Relaxed structures: P212121 BaSiO3(001) on Fm-3m BaO(100)

5 cells of BaSiO3(001) on 8 of BaO(100), with [010] along [001]; the film is strained by −1.1% and −3.4% in the plane and +2.1% along its normal. The learned potential PET-MAD placed the film on the substrate, for up to three pairs of terminations. DFT then relaxed up to 6 Å on each side of the interface, with the rest of the substrate held and the rest of the film rigid, and the same atoms of each slab alone.

The interface (86 Ba, 146 O and 30 Si atoms), relaxed in r2SCAN+rVV10:
262
Lattice="3.9007 3.9007 0 -15.6027 15.6027 0 0 0 50.4" pbc="T T F"
Ba 0 3.9 7.203
Ba 3.9 3.9 7.203
Ba -3.901 7.8 7.203
Ba -0.001 7.8 7.203
Ba -7.802 11.701 7.203
Ba -3.901 11.701 7.203
Ba -11.703 15.601 7.203
Ba -7.802 15.601 7.203
O -1.955 5.843 7.342
O 1.946 5.843 7.342
O -5.856 9.743 7.342
O -1.955 9.743 7.342
O -9.757 13.644 7.342
O -5.856 13.644 7.342
O -13.657 17.545 7.342
O -9.757 17.545 7.342
Ba -1.947 1.954 9.933
Ba 1.953 1.954 9.933
O -0.007 3.905 9.875
O 3.893 3.905 9.875
Ba -5.848 5.855 9.933
Ba -1.947 5.855 9.933
O -3.908 7.806 9.875
O -0.007 7.806 9.875
Ba -9.749 9.755 9.933
Ba -5.848 9.755 9.933
O -7.809 11.706 9.875
O -3.908 11.706 9.875
Ba -13.649 13.656 9.933
Ba -9.749 13.656 9.933
O -11.709 15.607 9.875
O -7.809 15.607 9.875
Ba 0 0 12.713
O -1.95 1.95 12.713
O 1.95 1.95 12.713
Ba -3.901 3.901 12.713
Ba 0 3.901 12.713
O -5.851 5.851 12.713
O -1.95 5.851 12.713
Ba -7.801 7.801 12.713
Ba -3.901 7.801 12.713
O -9.752 9.752 12.713
O -5.851 9.752 12.713
Ba -11.702 11.702 12.713
Ba -7.801 11.702 12.713
O -13.652 13.652 12.713
O -9.752 13.652 12.713
Ba -11.702 15.603 12.713
O 0 0 15.472
Ba -1.95 1.95 15.472
Ba 1.95 1.95 15.472
O -3.901 3.901 15.472
O 0 3.901 15.472
Ba -5.851 5.851 15.472
Ba -1.95 5.851 15.472
O -7.801 7.801 15.472
O -3.901 7.801 15.472
Ba -9.752 9.752 15.472
Ba -5.851 9.752 15.472
O -11.702 11.702 15.472
O -7.801 11.702 15.472
Ba -13.652 13.652 15.472
Ba -9.752 13.652 15.472
O -11.702 15.603 15.472
Ba 0 0 18.23
O -1.95 1.95 18.23
O 1.95 1.95 18.23
Ba -3.901 3.901 18.23
Ba 0 3.901 18.23
O -5.851 5.851 18.23
O -1.95 5.851 18.23
Ba -7.801 7.801 18.23
Ba -3.901 7.801 18.23
O -9.752 9.752 18.23
O -5.851 9.752 18.23
Ba -11.702 11.702 18.23
Ba -7.801 11.702 18.23
O -13.652 13.652 18.23
O -9.752 13.652 18.23
Ba -11.702 15.603 18.23
Ba -1.921 1.959 20.995
Ba 1.892 1.987 21.013
O -0.027 4.001 21.01
Ba -5.87 5.87 20.995
Ba -2.012 5.861 20.994
O -3.887 7.836 20.953
Ba -5.854 9.692 21.002
Ba -9.763 9.781 20.975
O -7.734 11.675 20.969
Ba -13.619 13.681 20.981
O -11.725 19.426 21.041
O -0.04 7.714 21.123
Ba -9.739 13.609 21.07
O -11.67 15.644 21.064
O -7.882 15.565 21.06
O -4.011 11.646 21.172
O -1.662 2.045 23.533
O -5.628 5.863 23.453
O -9.593 9.868 23.515
O 1.847 1.947 23.633
Ba -0.024 4.039 23.63
Ba -7.651 11.637 23.584
O -13.372 13.857 23.607
Ba -11.688 15.744 23.552
Ba -3.87 7.817 23.7
O -9.608 13.341 23.733
Ba -0.062 7.771 23.786
Ba 3.893 3.893 23.862
O -2.105 5.78 23.881
O -5.898 9.502 23.895
Ba -4.026 11.713 23.86
Ba -7.811 15.581 23.896
O -6.129 11.838 26.242
O 0.204 5.457 26.329
O -3.007 8.618 26.283
O -9.247 15.003 26.39
O -12.238 17.983 26.433
Ba -2.531 5.93 26.586
Ba -5.756 9.173 26.593
Ba -8.931 12.341 26.644
Ba 0.572 2.765 26.765
Ba -12.008 15.309 26.931
O -5.025 6.579 27.165
O -8.207 9.787 27.2
O -1.872 3.411 27.308
Si -2.434 9.598 27.399
Si -5.6 12.775 27.414
O -11.291 12.855 27.408
Si 0.707 6.428 27.485
O -14.39 15.943 27.476
Si -8.713 15.877 27.596
Si -11.793 18.925 27.626
O -0.513 7.521 27.823
O -3.643 10.694 27.796
O 2.579 4.399 27.928
O -6.833 13.823 27.852
O -9.898 16.97 28.006
O -2.338 8.872 28.914
O -5.481 11.998 28.9
O 0.735 5.713 29.004
O -8.638 15.081 29.061
O -11.77 18.19 29.129
Si -1.306 7.631 29.293
Si -4.425 10.766 29.27
Si -7.56 13.843 29.35
Si 1.784 4.497 29.389
O -2.202 6.325 29.519
O -5.317 9.456 29.491
O -8.454 12.532 29.535
Si -10.676 16.992 29.472
O 0.904 3.174 29.582
O -11.541 15.659 29.659
Ba -1.615 3.907 30.233
Ba -4.694 7.02 30.166
Ba -7.8 10.105 30.205
Ba -10.926 13.193 30.309
Ba -14.098 16.369 30.332
O -0.4 8.112 30.523
O -3.522 11.242 30.504
O 2.705 4.99 30.597
O -6.623 14.308 30.558
O -9.735 17.493 30.655
O -0.719 4.563 32.653
O -3.84 7.684 32.653
O -6.96 10.804 32.653
O -10.081 13.925 32.653
O -13.201 17.045 32.653
Ba 2.076 4.143 32.976
Ba -1.045 7.264 32.976
Ba -4.165 10.384 32.976
Ba -7.286 13.505 32.976
Ba -10.406 16.625 32.976
O -2.513 2.737 33.627
O -5.634 5.858 33.627
O -8.754 8.978 33.627
O -11.875 12.099 33.627
O -14.995 15.219 33.627
Si -1.214 3.635 33.858
Si -4.334 6.756 33.858
Si -7.455 9.877 33.858
Si -10.575 12.997 33.858
Si -13.696 16.118 33.858
O 0.003 2.573 34.232
O -3.117 5.693 34.232
O -6.238 8.814 34.232
O -9.358 11.934 34.232
O -12.479 15.055 34.232
O -1.282 4.41 35.332
O -4.402 7.53 35.332
O -7.523 10.651 35.332
O -10.643 13.771 35.332
O -13.764 16.892 35.332
Si 0.773 2.506 35.708
Si -2.347 5.627 35.708
Si -5.468 8.747 35.708
Si -8.588 11.868 35.708
Si -11.709 14.988 35.708
O 1.645 3.824 35.942
O -1.476 6.945 35.942
O -4.596 10.065 35.942
O -7.717 13.186 35.942
O -10.837 16.306 35.942
Ba 1.036 6.246 36.594
Ba -2.085 9.367 36.594
Ba -5.205 12.487 36.594
Ba -8.326 15.608 36.594
Ba -11.446 18.728 36.594
O -0.138 1.988 36.914
O -3.258 5.108 36.914
O -6.379 8.229 36.914
O -9.499 11.349 36.914
O -12.62 14.47 36.914
O 0.224 5.57 38.989
O -2.897 8.691 38.989
O -6.017 11.811 38.989
O -9.138 14.932 38.989
O -12.258 18.052 38.989
Ba 0.517 2.851 39.334
Ba -2.603 5.972 39.334
Ba -5.724 9.093 39.334
Ba -8.845 12.213 39.334
Ba -11.965 15.334 39.334
O -1.906 3.476 40.069
O -5.027 6.596 40.069
O -8.148 9.717 40.069
O -11.268 12.837 40.069
O -14.389 15.958 40.069
Si 0.674 6.479 40.224
Si -2.447 9.599 40.224
Si -5.567 12.72 40.224
Si -8.688 15.84 40.224
Si -11.808 18.961 40.224
O 2.551 4.403 40.55
O -0.569 7.524 40.55
O -3.69 10.644 40.55
O -6.811 13.765 40.55
O -9.931 16.885 40.55
O 0.722 5.689 41.686
O -2.399 8.81 41.686
O -5.519 11.931 41.686
O -8.64 15.051 41.686
O -11.76 18.172 41.686
Si 1.833 4.498 42.07
Si -1.288 7.619 42.07
Si -4.408 10.739 42.07
Si -7.529 13.86 42.07
Si -10.649 16.98 42.07
O 0.949 3.187 42.302
O -2.171 6.307 42.302
O -5.292 9.428 42.302
O -8.412 12.548 42.302
O -11.533 15.669 42.302
Ba -1.592 3.856 42.89
Ba -4.713 6.977 42.89
Ba -7.834 10.097 42.89
Ba -10.954 13.218 42.89
Ba -14.075 16.338 42.89
O -1.088 1.162 43.18
O -4.208 4.282 43.18
O -7.329 7.403 43.18
O -10.45 10.524 43.18
O -13.57 13.644 43.18

The strained slab of P212121 BaSiO3(001) alone (30 Ba, 90 O and 30 Si atoms), relaxed in r2SCAN+rVV10:
150
Lattice="3.9007 3.9007 0 -15.6027 15.6027 0 0 0 30.24" pbc="T T F"
O 0.135 5.511 6.712
O -2.986 8.632 6.712
O -6.106 11.752 6.712
O -9.226 14.873 6.711
O -12.348 17.993 6.712
Ba 0.548 2.878 7.031
Ba -2.572 5.999 7.03
Ba -5.693 9.119 7.03
Ba -8.813 12.24 7.031
Ba -11.933 15.361 7.03
O -1.898 3.47 7.621
O -5.018 6.59 7.621
O -8.139 9.711 7.62
O -11.259 12.832 7.621
O -14.38 15.952 7.62
Si 0.69 6.482 7.836
Si -2.43 9.603 7.836
Si -5.551 12.723 7.836
Si -8.671 15.844 7.836
Si -11.792 18.964 7.835
O 2.612 4.465 8.217
O -0.51 7.585 8.217
O -3.63 10.706 8.217
O -6.751 13.827 8.217
O -9.871 16.947 8.217
O 0.776 5.756 9.35
O -2.345 8.877 9.35
O -5.464 11.998 9.35
O -8.585 15.117 9.35
O -11.706 18.239 9.35
Si 1.821 4.512 9.68
Si -1.299 7.633 9.68
Si -4.42 10.753 9.68
Si -7.54 13.874 9.68
Si -10.661 16.994 9.68
O 0.922 3.192 9.829
O -2.198 6.313 9.83
O -5.319 9.433 9.829
O -8.439 12.553 9.83
O -11.56 15.674 9.83
Ba -1.577 3.886 10.574
Ba -4.698 7.007 10.574
Ba -7.818 10.127 10.575
Ba -10.939 13.248 10.574
Ba -14.059 16.368 10.575
O 2.731 4.969 10.913
O -0.389 8.09 10.913
O -3.51 11.21 10.913
O -6.63 14.331 10.913
O -9.751 17.451 10.913
O -0.726 4.565 12.988
O -3.846 7.685 12.988
O -6.967 10.806 12.988
O -10.088 13.927 12.988
O -13.208 17.047 12.988
Ba 2.069 4.145 13.312
Ba -1.052 7.266 13.312
Ba -4.172 10.386 13.312
Ba -7.293 13.507 13.312
Ba -10.413 16.627 13.312
O -2.52 2.739 13.962
O -5.641 5.859 13.962
O -8.761 8.98 13.962
O -11.882 12.101 13.962
O -15.002 15.221 13.962
Si -1.22 3.637 14.193
Si -4.341 6.758 14.193
Si -7.461 9.878 14.193
Si -10.582 12.999 14.193
Si -13.703 16.119 14.193
O -0.004 2.574 14.568
O -3.124 5.695 14.568
O -6.245 8.815 14.568
O -9.365 11.936 14.568
O -12.486 15.056 14.568
O -1.288 4.412 15.668
O -4.409 7.532 15.668
O -7.529 10.652 15.668
O -10.65 13.773 15.668
O -13.771 16.894 15.668
Si 0.766 2.508 16.044
Si -2.354 5.628 16.044
Si -5.475 8.749 16.044
Si -8.595 11.87 16.044
Si -11.716 14.99 16.044
O 1.638 3.826 16.277
O -1.482 6.946 16.277
O -4.603 10.067 16.277
O -7.723 13.188 16.277
O -10.844 16.308 16.277
Ba 1.029 6.248 16.93
Ba -2.091 9.368 16.93
Ba -5.212 12.489 16.93
Ba -8.333 15.609 16.93
Ba -11.453 18.73 16.93
O -0.145 1.99 17.25
O -3.265 5.11 17.25
O -6.386 8.231 17.25
O -9.506 11.351 17.25
O -12.627 14.472 17.25
O 0.217 5.572 19.324
O -2.904 8.693 19.324
O -6.024 11.813 19.324
O -9.145 14.934 19.324
O -12.265 18.054 19.324
Ba 0.51 2.853 19.669
Ba -2.61 5.974 19.669
Ba -5.731 9.094 19.669
Ba -8.851 12.215 19.669
Ba -11.972 15.335 19.669
O -1.913 3.478 20.405
O -5.034 6.598 20.405
O -8.154 9.719 20.405
O -11.275 12.839 20.405
O -14.395 15.96 20.405
Si 0.667 6.48 20.56
Si -2.453 9.601 20.56
Si -5.574 12.721 20.56
Si -8.695 15.842 20.56
Si -11.815 18.962 20.56
O 2.544 4.405 20.886
O -0.576 7.525 20.886
O -3.697 10.646 20.886
O -6.817 13.766 20.886
O -9.938 16.887 20.886
O 0.715 5.691 22.022
O -2.405 8.812 22.022
O -5.526 11.932 22.022
O -8.647 15.053 22.022
O -11.767 18.173 22.022
Si 1.826 4.5 22.406
Si -1.294 7.62 22.406
Si -4.415 10.741 22.406
Si -7.536 13.861 22.406
Si -10.656 16.982 22.406
O 0.942 3.188 22.638
O -2.178 6.309 22.638
O -5.299 9.43 22.638
O -8.419 12.55 22.638
O -11.54 15.671 22.638
Ba -1.599 3.858 23.226
Ba -4.72 6.979 23.226
Ba -7.84 10.099 23.226
Ba -10.961 13.22 23.226
Ba -14.081 16.34 23.226
O -1.095 1.164 23.516
O -4.215 4.284 23.516
O -7.336 7.405 23.516
O -10.456 10.525 23.516
O -13.577 13.646 23.516
